Relaxed structures from a DFT study of these cases:
- Mg in place of one Al atom in the top plane of the Al/Rh-terminated RhAl(110) surface
- Mg in place of one Al atom 2.2 Å below the Al/Rh-terminated RhAl(110) surface
- Mg in place of one Al atom 4.3 Å below the Al/Rh-terminated RhAl(110) surface

They can include metastable forms, forms that only their symmetry keeps from distorting, and reference structures, such as a clean host or a free molecule. Many lattices were held, and may come from another functional. Learned potentials proposed many of the starting structures, and made any amorphous part.

A slab (35 Al, 1 Mg and 36 Rh atoms), relaxed in rev-vdW-DF2 with the first 24 atoms held:
72
Lattice="8.9631 0 0 -2.9877 8.4505 0 0 0 24.1" pbc="T T F"
Rh 4.482 0 5.5
Al 1.992 0.704 5.5
Rh -0.498 1.408 5.5
Al 5.975 2.113 5.5
Rh 3.486 2.817 5.5
Al 0.996 3.521 5.5
Rh -1.494 4.225 5.5
Al 4.979 4.929 5.5
Rh 2.49 5.634 5.5
Al 0 6.338 5.5
Rh -2.49 7.042 5.5
Al 3.984 7.746 5.5
Al 0 0 7.613
Rh 6.473 0.704 7.613
Al 3.984 1.408 7.613
Rh 1.494 2.113 7.613
Al -0.996 2.817 7.613
Rh 5.477 3.521 7.613
Al 2.988 4.225 7.613
Rh 0.498 4.929 7.613
Al -1.992 5.634 7.613
Rh 4.482 6.338 7.613
Al 1.992 7.042 7.613
Rh -0.498 7.746 7.613
Rh 4.481 0.001 9.719
Al 1.994 0.705 9.716
Rh -0.498 1.408 9.715
Al 5.974 2.112 9.716
Rh 3.486 2.816 9.719
Al 0.999 3.52 9.715
Rh -1.493 4.225 9.715
Al 4.979 4.927 9.715
Rh 2.49 5.634 9.719
Al 0.001 6.341 9.715
Rh -2.49 7.042 9.715
Al 3.982 7.748 9.716
Al 0.001 0 11.837
Rh 6.471 0.707 11.82
Rh 1.497 2.11 11.82
Al -0.996 2.816 11.837
Rh 5.479 3.517 11.821
Rh 0.502 4.931 11.812
Al -1.992 5.634 11.834
Rh 4.478 6.337 11.813
Rh -0.499 7.75 11.821
Al 3.984 1.408 11.856
Al 2.992 4.215 11.852
Al 1.988 7.052 11.851
Rh 4.482 -0.001 13.92
Rh -0.498 1.408 13.88
Rh 3.485 2.818 13.92
Rh -1.489 4.225 13.887
Rh 2.49 5.634 13.899
Rh 6.469 7.042 13.887
Al 2.004 0.711 14.001
Al 5.963 2.107 14.001
Al 0.995 3.524 13.956
Al 4.979 4.934 13.956
Al 0.001 6.333 13.956
Al 3.985 7.743 13.956
Rh 6.545 0.681 15.961
Rh 1.422 2.136 15.961
Rh 5.514 3.582 15.958
Rh 0.498 4.93 15.959
Rh 4.481 6.338 15.96
Rh -0.535 7.686 15.957
Al 7.955 2.825 16.134
Al 2.983 4.23 16.132
Al -1.992 5.634 16.14
Al 1.995 7.038 16.132
Al -2.976 8.443 16.134
Mg 3.983 1.409 16.428

A slab (35 Al, 1 Mg and 36 Rh atoms), relaxed in rev-vdW-DF2 with the first 24 atoms held:
72
Lattice="8.9631 0 0 -2.9877 8.4505 0 0 0 24.1" pbc="T T F"
Rh 4.482 0 5.5
Al 1.992 0.704 5.5
Rh -0.498 1.408 5.5
Al 5.975 2.113 5.5
Rh 3.486 2.817 5.5
Al 0.996 3.521 5.5
Rh -1.494 4.225 5.5
Al 4.979 4.929 5.5
Rh 2.49 5.634 5.5
Al 0 6.338 5.5
Rh -2.49 7.042 5.5
Al 3.984 7.746 5.5
Al 0 0 7.613
Rh 6.473 0.704 7.613
Al 3.984 1.408 7.613
Rh 1.494 2.113 7.613
Al -0.996 2.817 7.613
Rh 5.477 3.521 7.613
Al 2.988 4.225 7.613
Rh 0.498 4.929 7.613
Al -1.992 5.634 7.613
Rh 4.482 6.338 7.613
Al 1.992 7.042 7.613
Rh -0.498 7.746 7.613
Rh 4.486 0.001 9.715
Al 1.991 0.707 9.713
Rh -0.498 1.408 9.718
Al 5.975 2.113 9.715
Rh 3.486 2.817 9.717
Al 0.997 3.518 9.713
Rh 7.464 4.224 9.715
Al 4.98 4.93 9.716
Rh 2.493 5.635 9.715
Al 0 6.338 9.715
Rh 6.47 7.04 9.715
Al 3.983 7.745 9.716
Al -0.001 0.001 11.844
Rh 6.475 0.704 11.817
Al 3.983 1.41 11.843
Rh 1.494 2.113 11.825
Al -0.996 2.815 11.843
Rh 5.476 3.521 11.817
Al 2.988 4.224 11.843
Rh 0.506 4.906 11.787
Rh 4.481 6.338 11.815
Rh -0.506 7.77 11.787
Al -1.981 5.638 11.857
Al 1.981 7.038 11.857
Rh 4.502 0.034 13.91
Rh -0.497 1.409 13.906
Rh 3.484 2.816 13.906
Rh 7.449 4.19 13.91
Rh 2.529 5.62 13.912
Rh 6.434 7.055 13.912
Al 1.997 0.687 13.98
Al 5.975 2.112 13.976
Al 0.99 3.538 13.98
Al 4.982 4.927 13.977
Mg 0 6.338 13.967
Al 3.98 7.748 13.977
Rh 6.475 0.704 15.979
Rh 1.494 2.113 15.97
Rh 5.475 3.521 15.979
Rh 0.511 4.89 16.026
Rh 4.481 6.338 15.985
Rh -0.512 7.785 16.026
Al -1.974 5.64 16.126
Al 1.972 7.035 16.126
Al 8.959 0.006 16.154
Al 3.984 1.416 16.154
Al 7.966 2.809 16.154
Al 2.991 4.219 16.154

A slab (35 Al, 1 Mg and 36 Rh atoms), relaxed in rev-vdW-DF2 with the first 24 atoms held:
72
Lattice="8.9631 0 0 -2.9877 8.4505 0 0 0 24.1" pbc="T T F"
Rh 4.482 0 5.5
Al 1.992 0.704 5.5
Rh -0.498 1.408 5.5
Al 5.975 2.113 5.5
Rh 3.486 2.817 5.5
Al 0.996 3.521 5.5
Rh -1.494 4.225 5.5
Al 4.979 4.929 5.5
Rh 2.49 5.634 5.5
Al 0 6.338 5.5
Rh -2.49 7.042 5.5
Al 3.984 7.746 5.5
Al 0 0 7.613
Rh 6.473 0.704 7.613
Al 3.984 1.408 7.613
Rh 1.494 2.113 7.613
Al -0.996 2.817 7.613
Rh 5.477 3.521 7.613
Al 2.988 4.225 7.613
Rh 0.498 4.929 7.613
Al -1.992 5.634 7.613
Rh 4.482 6.338 7.613
Al 1.992 7.042 7.613
Rh -0.498 7.746 7.613
Rh 4.482 0 9.724
Al 1.992 0.703 9.718
Rh 8.463 1.409 9.715
Al 5.976 2.112 9.718
Rh 3.494 2.793 9.686
Al 1.006 3.526 9.732
Rh -1.494 4.225 9.711
Al 4.969 4.925 9.732
Rh 2.482 5.658 9.686
Al 0 6.338 9.718
Rh -2.487 7.042 9.715
Al 3.984 7.748 9.718
Al 0 0 11.848
Rh 6.472 0.704 11.826
Al 3.978 1.424 11.849
Rh 1.469 2.077 11.829
Al -0.992 2.816 11.849
Rh 5.52 3.508 11.83
Mg 2.988 4.225 11.843
Rh 0.456 4.942 11.83
Al 6.968 5.635 11.848
Rh 4.507 6.374 11.829
Al 1.997 7.027 11.849
Rh -0.496 7.747 11.826
Rh 4.482 0 13.907
Rh 8.462 1.408 13.917
Rh -1.493 4.225 13.922
Rh -2.485 7.042 13.917
Al 1.99 0.702 13.979
Al 5.977 2.113 13.98
Rh 3.496 2.789 13.956
Al 1.009 3.526 13.968
Al 4.967 4.924 13.968
Rh 2.481 5.662 13.956
Al -0.001 6.338 13.98
Al 3.986 7.749 13.979
Rh 6.472 0.703 15.978
Rh 1.486 2.112 15.98
Rh 5.484 3.526 15.983
Rh 0.493 4.926 15.983
Rh 4.492 6.34 15.98
Rh -0.495 7.748 15.978
Al 0.001 0 16.154
Al 3.984 1.409 16.153
Al -0.996 2.816 16.151
Al 2.989 4.226 16.153
Al -1.99 5.636 16.151
Al 1.993 7.043 16.153
